Relaxed surfaces of Zr3S5Se (Pmn21)

Miller indices refer to the conventional cell with roughly a = 3.7 Å, b = 5.9 Å, c = 19.1 Å. A slab's termination, or an adsorbate's site, needn't be the most stable one. Unless it was free, the lattice is the bulk crystal's, which may come from another functional.

A (010) slab (20 S, 4 Se and 12 Zr atoms), relaxed in r2SCAN+rVV10:
36
Lattice="3.7051 0 0 0 19.0664 0 0 0 26.8788" pbc="T T F"
S 1.853 18.038 7.509
S 0 2.153 7.602
S 0 14.806 7.555
Zr 1.853 15.755 8.814
Zr 0 18.888 8.974
Zr 1.853 3.025 9.093
S 0 4.517 9.98
Se 0 10.665 10.33
S 0 16.926 10.39
S 1.853 7.447 10.473
Se 1.853 1.043 10.645
S 1.853 13.897 10.653
Zr 0 6.365 11.868
Zr 1.853 9.555 11.932
Zr 0 12.798 11.957
S 1.853 5.203 13.153
S 0 8.458 13.319
S 1.853 11.678 13.346
S 0 2.145 13.532
S 1.853 17.991 13.56
S 0 14.736 13.726
Zr 0 0.022 14.947
Zr 1.853 3.265 14.922
Zr 1.853 15.898 15.011
S 0 4.364 16.226
Se 0 10.576 16.234
S 0 16.98 16.406
Se 1.853 1.132 16.548
S 1.853 7.393 16.489
S 1.853 14.05 16.899
Zr 0 12.558 17.786
Zr 1.853 9.355 17.905
Zr 0 6.221 18.065
S 1.853 5.273 19.324
S 1.853 11.686 19.276
S 0 8.505 19.369

A (011) slab (20 S, 4 Se and 12 Zr atoms), relaxed in r2SCAN+rVV10 with the first 12 atoms held:
36
Lattice="3.7051 0 0 0 19.9726 0 0 0 26.0255" pbc="T T F"
Zr 1.853 18.22 11.059
Zr 0 8.278 11.201
Se 1.853 2.802 11.418
S 0 10.75 11.865
S 0 19.625 12.133
S 1.853 7.715 12.847
S 1.853 16.706 13.178
S 0 4.769 13.922
Se 0 13.592 13.994
S 1.853 1.674 14.786
Zr 0 16.144 14.817
Zr 1.853 6.205 14.968
S 1.853 15.019 7.472
S 0 2.992 8.21
Se 0 11.759 8.29
Zr 0 14.372 8.917
S 1.853 19.911 9.051
Zr 1.853 4.298 9.395
S 1.853 8.802 9.56
S 0 5.884 9.968
S 0 16.893 10.022
Zr 0 1.208 10.146
Zr 1.853 11.41 10.209
S 1.853 13.802 10.762
S 1.853 10.584 15.241
Zr 0 3.181 15.877
Zr 1.853 12.97 15.857
S 0 7.528 15.998
S 0 18.535 16.024
S 1.853 15.575 16.455
Zr 1.853 0.141 16.632
Zr 0 10.061 17.092
Se 1.853 4.535 17.162
S 0 12.576 17.571
S 0 1.401 17.851
S 1.853 9.413 18.543
